Relaxed surfaces of Si9Zr6Ge2P (Cmcm)

Miller indices refer to the conventional cell with roughly a = 3.7 Å, b = 90.7 Å, c = 3.6 Å. A slab's termination, or an adsorbate's site, needn't be the most stable one. Unless it was free, the lattice is the bulk crystal's, which may come from another functional.

A (010) slab (4 Ge, 2 P, 18 Si and 12 Zr atoms), relaxed in r2SCAN:
36
Lattice="3.6689 0 0 0 3.6887 0 0 0 58.478" pbc="T T F"
P 2.752 0 7.627
Zr 0.917 1.844 8.32
Si 0.917 0 10.49
Si 2.752 1.844 10.494
Zr 2.752 0 12.639
Si 0.917 1.844 13.412
Si 2.752 1.844 14.963
Zr 0.917 0 15.776
Si 2.752 0 17.923
Si 0.917 1.844 17.915
Zr 2.752 1.844 20.065
Si 0.917 0 20.873
Si 2.752 0 22.4
Zr 0.917 1.844 23.214
Ge 0.917 0 25.432
Ge 2.752 1.844 25.447
Zr 2.752 0 27.665
Si 0.917 1.844 28.481
Si 2.752 1.844 29.997
Zr 0.917 0 30.813
Ge 2.752 0 33.046
Ge 0.917 1.844 33.031
Zr 2.752 1.844 35.264
Si 0.917 0 36.078
Si 2.752 0 37.605
Zr 0.917 1.844 38.413
Si 0.917 0 40.555
Si 2.752 1.844 40.563
Zr 2.752 0 42.702
Si 0.917 1.844 43.515
Si 2.752 1.844 45.066
Zr 0.917 0 45.839
Si 2.752 0 47.988
Si 0.917 1.844 47.984
Zr 2.752 1.844 50.158
P 0.917 0 50.851

A (010) slab with H added as an adsorbate (16 Ge, 1 H, 8 P, 72 Si and 48 Zr atoms), relaxed in r2SCAN with the first 72 atoms held:
145
Lattice="0 7.3775 0 -7.3379 -3.6887 0 0 0 58.478" pbc="T T F"
P -4.586 0 6.377
P -0.917 0 6.377
P -4.586 3.689 6.377
P -0.917 3.689 6.377
Zr -6.421 -1.844 7.07
Zr -6.421 1.844 7.07
Zr -2.752 1.844 7.07
Zr -2.752 5.533 7.07
Si -4.586 -1.844 9.244
Si -6.421 0 9.24
Si -2.752 0 9.24
Si -4.586 1.844 9.244
Si -0.917 1.844 9.244
Si -6.421 3.689 9.24
Si -2.752 3.689 9.24
Si -0.917 5.533 9.244
Zr -4.586 0 11.389
Zr -0.917 0 11.389
Zr -4.586 3.689 11.389
Zr -0.917 3.689 11.389
Si -6.421 -1.844 12.162
Si -6.421 1.844 12.162
Si -2.752 1.844 12.162
Si -2.752 5.533 12.162
Si -4.586 -1.844 13.713
Si -4.586 1.844 13.713
Si -0.917 1.844 13.713
Si -0.917 5.533 13.713
Zr -6.421 0 14.526
Zr -2.752 0 14.526
Zr -6.421 3.689 14.526
Zr -2.752 3.689 14.526
Si -6.421 -1.844 16.665
Si -4.586 0 16.673
Si -0.917 0 16.673
Si -6.421 1.844 16.665
Si -2.752 1.844 16.665
Si -4.586 3.689 16.673
Si -0.917 3.689 16.673
Si -2.752 5.533 16.665
Zr -4.586 -1.844 18.815
Zr -4.586 1.844 18.815
Zr -0.917 1.844 18.815
Zr -0.917 5.533 18.815
Si -6.421 0 19.623
Si -2.752 0 19.623
Si -6.421 3.689 19.623
Si -2.752 3.689 19.623
Si -4.586 0 21.15
Si -0.917 0 21.15
Si -4.586 3.689 21.15
Si -0.917 3.689 21.15
Zr -6.421 -1.844 21.964
Zr -6.421 1.844 21.964
Zr -2.752 1.844 21.964
Zr -2.752 5.533 21.964
Ge -4.586 -1.844 24.197
Ge -6.421 0 24.182
Ge -2.752 0 24.182
Ge -4.586 1.844 24.197
Ge -0.917 1.844 24.197
Ge -6.421 3.689 24.182
Ge -2.752 3.689 24.182
Ge -0.917 5.533 24.197
Zr -4.586 0 26.415
Zr -0.917 0 26.415
Zr -4.586 3.689 26.415
Zr -0.917 3.689 26.415
Si -6.421 -1.844 27.231
Si -6.421 1.844 27.231
Si -2.752 1.844 27.231
Si -2.752 5.533 27.231
Si -4.586 -1.844 28.75
Si -4.586 1.844 28.75
Si -0.917 1.844 28.75
Si -0.917 5.533 28.75
Zr -6.421 0 29.57
Zr -2.752 0 29.57
Zr -6.421 3.689 29.57
Zr -2.752 3.689 29.57
Ge -6.421 -1.844 31.786
Ge -4.586 0 31.798
Ge -0.918 0 31.797
Ge -6.421 1.844 31.786
Ge -2.752 1.844 31.785
Ge -4.586 3.689 31.797
Ge -0.917 3.689 31.798
Ge -2.752 5.533 31.785
Zr -4.586 -1.844 34.013
Zr -4.586 1.844 34.013
Zr -0.917 1.844 34.013
Zr -0.917 5.533 34.013
Si -6.421 0 34.833
Si -2.752 0 34.832
Si -6.421 3.689 34.832
Si -2.752 3.689 34.832
Si -4.586 0 36.36
Si -0.917 0 36.36
Si -4.586 3.689 36.36
Si -0.917 3.689 36.36
Zr -6.421 -1.845 37.17
Zr -6.421 1.845 37.17
Zr -2.752 1.844 37.17
Zr -2.752 5.533 37.17
Si -4.586 -1.845 39.317
Si -6.421 0 39.312
Si -2.751 0 39.312
Si -4.586 1.845 39.317
Si -0.918 1.844 39.317
Si -6.421 3.689 39.313
Si -2.752 3.689 39.312
Si -0.918 5.533 39.317
Zr -4.587 0 41.455
Zr -0.918 0 41.456
Zr -4.585 3.689 41.456
Zr -0.916 3.689 41.455
Si -6.421 -1.844 42.272
Si -6.421 1.844 42.272
Si -2.752 1.844 42.273
Si -2.752 5.533 42.273
Si -4.586 -1.841 43.818
Si -4.586 1.841 43.818
Si -0.918 1.848 43.818
Si -0.918 5.529 43.818
Zr -6.421 0 44.605
Zr -2.748 0 44.606
Zr -6.421 3.689 44.588
Zr -2.755 3.689 44.606
Si -6.421 -1.851 46.749
Si -6.421 1.851 46.749
Si -4.584 0 46.754
Si -0.909 0 46.758
Si -2.752 1.844 46.752
Si -4.594 3.689 46.758
Si -0.919 3.689 46.754
Si -2.752 5.533 46.752
Zr -4.566 -1.825 48.923
Zr -4.566 1.825 48.923
Zr -0.937 1.864 48.923
Zr -0.937 5.513 48.923
P -6.421 0 49.628
P -2.737 0 49.636
P -2.766 3.689 49.636
P -6.421 3.689 49.821
H -6.421 3.689 51.242

A (010) slab with S added as an adsorbate (16 Ge, 8 P, 1 S, 72 Si and 48 Zr atoms), relaxed in r2SCAN with the first 72 atoms held:
145
Lattice="0 7.3775 0 -7.3379 -3.6887 0 0 0 58.478" pbc="T T F"
P -4.586 0 6.377
P -0.917 0 6.377
P -4.586 3.689 6.377
P -0.917 3.689 6.377
Zr -6.421 -1.844 7.07
Zr -6.421 1.844 7.07
Zr -2.752 1.844 7.07
Zr -2.752 5.533 7.07
Si -4.586 -1.844 9.244
Si -6.421 0 9.24
Si -2.752 0 9.24
Si -4.586 1.844 9.244
Si -0.917 1.844 9.244
Si -6.421 3.689 9.24
Si -2.752 3.689 9.24
Si -0.917 5.533 9.244
Zr -4.586 0 11.389
Zr -0.917 0 11.389
Zr -4.586 3.689 11.389
Zr -0.917 3.689 11.389
Si -6.421 -1.844 12.162
Si -6.421 1.844 12.162
Si -2.752 1.844 12.162
Si -2.752 5.533 12.162
Si -4.586 -1.844 13.713
Si -4.586 1.844 13.713
Si -0.917 1.844 13.713
Si -0.917 5.533 13.713
Zr -6.421 0 14.526
Zr -2.752 0 14.526
Zr -6.421 3.689 14.526
Zr -2.752 3.689 14.526
Si -6.421 -1.844 16.665
Si -4.586 0 16.673
Si -0.917 0 16.673
Si -6.421 1.844 16.665
Si -2.752 1.844 16.665
Si -4.586 3.689 16.673
Si -0.917 3.689 16.673
Si -2.752 5.533 16.665
Zr -4.586 -1.844 18.815
Zr -4.586 1.844 18.815
Zr -0.917 1.844 18.815
Zr -0.917 5.533 18.815
Si -6.421 0 19.623
Si -2.752 0 19.623
Si -6.421 3.689 19.623
Si -2.752 3.689 19.623
Si -4.586 0 21.15
Si -0.917 0 21.15
Si -4.586 3.689 21.15
Si -0.917 3.689 21.15
Zr -6.421 -1.844 21.964
Zr -6.421 1.844 21.964
Zr -2.752 1.844 21.964
Zr -2.752 5.533 21.964
Ge -4.586 -1.844 24.197
Ge -6.421 0 24.182
Ge -2.752 0 24.182
Ge -4.586 1.844 24.197
Ge -0.917 1.844 24.197
Ge -6.421 3.689 24.182
Ge -2.752 3.689 24.182
Ge -0.917 5.533 24.197
Zr -4.586 0 26.415
Zr -0.917 0 26.415
Zr -4.586 3.689 26.415
Zr -0.917 3.689 26.415
Si -6.421 -1.844 27.231
Si -6.421 1.844 27.231
Si -2.752 1.844 27.231
Si -2.752 5.533 27.231
Si -4.586 -1.845 28.75
Si -4.586 1.844 28.75
Si -0.917 1.844 28.75
Si -0.917 5.532 28.75
Zr -6.421 0 29.572
Zr -2.752 -0.001 29.572
Zr -6.421 3.688 29.572
Zr -2.752 3.688 29.572
Ge -6.421 -1.845 31.788
Ge -4.586 0 31.799
Ge -0.917 -0.001 31.799
Ge -6.421 1.844 31.788
Ge -2.751 1.844 31.788
Ge -4.586 3.688 31.799
Ge -0.917 3.688 31.799
Ge -2.752 5.532 31.788
Zr -4.586 -1.845 34.016
Zr -4.586 1.843 34.016
Zr -0.917 1.843 34.016
Zr -0.917 5.532 34.016
Si -6.421 -0.001 34.836
Si -2.752 -0.001 34.836
Si -6.421 3.688 34.836
Si -2.752 3.688 34.836
Si -4.586 -0.001 36.363
Si -0.917 -0.001 36.363
Si -4.586 3.688 36.363
Si -0.917 3.688 36.363
Zr -6.421 -1.845 37.173
Zr -6.421 1.843 37.174
Zr -2.751 1.843 37.174
Zr -2.752 5.532 37.174
Si -4.587 -1.844 39.321
Si -6.421 -0.002 39.317
Si -2.752 0 39.316
Si -4.585 1.844 39.321
Si -0.916 1.844 39.321
Si -6.421 3.69 39.317
Si -2.752 3.689 39.316
Si -0.918 5.533 39.321
Zr -4.586 0 41.459
Zr -0.917 0.002 41.459
Zr -4.586 3.69 41.459
Zr -0.917 3.689 41.459
Si -6.421 -1.844 42.288
Si -6.421 1.845 42.273
Si -2.749 1.845 42.279
Si -2.755 5.534 42.279
Si -4.588 -1.844 43.832
Si -4.586 1.845 43.813
Si -0.916 1.845 43.832
Si -0.918 5.534 43.813
Zr -6.421 0.01 44.612
Zr -2.752 0.001 44.607
Zr -6.421 3.679 44.614
Zr -2.751 3.69 44.607
Si -6.421 -1.846 46.721
Si -2.782 1.844 46.747
Si -2.722 5.533 46.747
Si -4.583 0.002 46.768
Si -0.921 0.002 46.77
Si -6.421 1.843 46.834
Si -4.582 3.691 46.77
Si -0.921 3.691 46.768
Zr -4.564 -1.844 48.88
Zr -0.94 1.845 48.88
Zr -4.467 1.843 48.993
Zr -1.036 5.532 48.993
P -6.421 -0.095 49.695
P -6.421 3.791 49.697
P -2.751 0 49.755
P -2.753 3.689 49.755
S -6.421 -1.846 51.109

A (010) slab with S added as an adsorbate (16 Ge, 8 P, 1 S, 72 Si and 48 Zr atoms), relaxed in r2SCAN with the first 72 atoms held:
145
Lattice="0 7.3775 0 -7.3379 -3.6887 0 0 0 58.478" pbc="T T F"
P -4.586 0 6.377
P -0.917 0 6.377
P -4.586 3.689 6.377
P -0.917 3.689 6.377
Zr -6.421 -1.844 7.07
Zr -6.421 1.844 7.07
Zr -2.752 1.844 7.07
Zr -2.752 5.533 7.07
Si -4.586 -1.844 9.244
Si -6.421 0 9.24
Si -2.752 0 9.24
Si -4.586 1.844 9.244
Si -0.917 1.844 9.244
Si -6.421 3.689 9.24
Si -2.752 3.689 9.24
Si -0.917 5.533 9.244
Zr -4.586 0 11.389
Zr -0.917 0 11.389
Zr -4.586 3.689 11.389
Zr -0.917 3.689 11.389
Si -6.421 -1.844 12.162
Si -6.421 1.844 12.162
Si -2.752 1.844 12.162
Si -2.752 5.533 12.162
Si -4.586 -1.844 13.713
Si -4.586 1.844 13.713
Si -0.917 1.844 13.713
Si -0.917 5.533 13.713
Zr -6.421 0 14.526
Zr -2.752 0 14.526
Zr -6.421 3.689 14.526
Zr -2.752 3.689 14.526
Si -6.421 -1.844 16.665
Si -4.586 0 16.673
Si -0.917 0 16.673
Si -6.421 1.844 16.665
Si -2.752 1.844 16.665
Si -4.586 3.689 16.673
Si -0.917 3.689 16.673
Si -2.752 5.533 16.665
Zr -4.586 -1.844 18.815
Zr -4.586 1.844 18.815
Zr -0.917 1.844 18.815
Zr -0.917 5.533 18.815
Si -6.421 0 19.623
Si -2.752 0 19.623
Si -6.421 3.689 19.623
Si -2.752 3.689 19.623
Si -4.586 0 21.15
Si -0.917 0 21.15
Si -4.586 3.689 21.15
Si -0.917 3.689 21.15
Zr -6.421 -1.844 21.964
Zr -6.421 1.844 21.964
Zr -2.752 1.844 21.964
Zr -2.752 5.533 21.964
Ge -4.586 -1.844 24.197
Ge -6.421 0 24.182
Ge -2.752 0 24.182
Ge -4.586 1.844 24.197
Ge -0.917 1.844 24.197
Ge -6.421 3.689 24.182
Ge -2.752 3.689 24.182
Ge -0.917 5.533 24.197
Zr -4.586 0 26.415
Zr -0.917 0 26.415
Zr -4.586 3.689 26.415
Zr -0.917 3.689 26.415
Si -6.421 -1.844 27.231
Si -6.421 1.844 27.231
Si -2.752 1.844 27.231
Si -2.752 5.533 27.231
Si -4.586 -1.844 28.75
Si -4.586 1.844 28.75
Si -0.917 1.844 28.75
Si -0.917 5.533 28.75
Zr -6.421 0 29.573
Zr -2.752 0 29.573
Zr -6.421 3.689 29.573
Zr -2.752 3.689 29.573
Ge -6.421 -1.845 31.79
Ge -4.586 0 31.801
Ge -0.917 0 31.801
Ge -6.421 1.845 31.79
Ge -2.752 1.844 31.789
Ge -4.586 3.689 31.801
Ge -0.917 3.689 31.801
Ge -2.752 5.533 31.789
Zr -4.586 -1.845 34.019
Zr -4.586 1.845 34.019
Zr -0.917 1.844 34.019
Zr -0.917 5.533 34.019
Si -6.421 0 34.84
Si -2.752 0 34.84
Si -6.421 3.689 34.84
Si -2.752 3.689 34.84
Si -4.586 0 36.367
Si -0.917 0 36.367
Si -4.586 3.689 36.367
Si -0.917 3.689 36.367
Zr -6.421 -1.845 37.178
Zr -6.421 1.845 37.178
Zr -2.752 1.844 37.178
Zr -2.752 5.533 37.178
Si -4.586 -1.844 39.325
Si -6.421 0 39.321
Si -2.752 0 39.321
Si -4.586 1.844 39.325
Si -0.917 1.844 39.325
Si -6.421 3.689 39.322
Si -2.751 3.689 39.321
Si -0.917 5.533 39.325
Zr -4.587 0 41.464
Zr -0.918 0 41.465
Zr -4.585 3.689 41.465
Zr -0.916 3.689 41.464
Si -6.421 -1.844 42.279
Si -6.421 1.844 42.279
Si -2.752 1.844 42.284
Si -2.752 5.533 42.284
Si -4.585 -1.841 43.826
Si -4.585 1.841 43.826
Si -0.918 1.848 43.826
Si -0.918 5.53 43.826
Zr -6.421 0 44.614
Zr -2.747 0 44.614
Zr -6.421 3.689 44.595
Zr -2.757 3.689 44.614
Si -6.421 -1.854 46.757
Si -4.582 0 46.767
Si -0.913 0 46.767
Si -2.752 1.844 46.763
Si -6.421 1.854 46.757
Si -4.591 3.689 46.767
Si -0.921 3.689 46.767
Si -2.752 5.533 46.763
Zr -4.582 -1.834 48.934
Zr -4.582 1.834 48.934
Zr -0.921 1.855 48.934
Zr -0.921 5.523 48.934
P -6.421 0 49.607
P -2.725 0 49.638
P -2.778 3.689 49.638
P -6.421 3.689 49.673
S -6.421 3.689 51.679
